Relaxed crystal structures

Ho3ScO6 (Ia-3), no spin, relaxed in r2SCAN:
{"group": "Ia-3", "cell": {"a": 10.362}, "sites": [["Sc", "8b", 0.25, 0.25, 0.25], ["Ho", "24d", 0.9645, 0, 0.25], ["O", "48e", 0.3866, 0.1573, 0.3777]]}
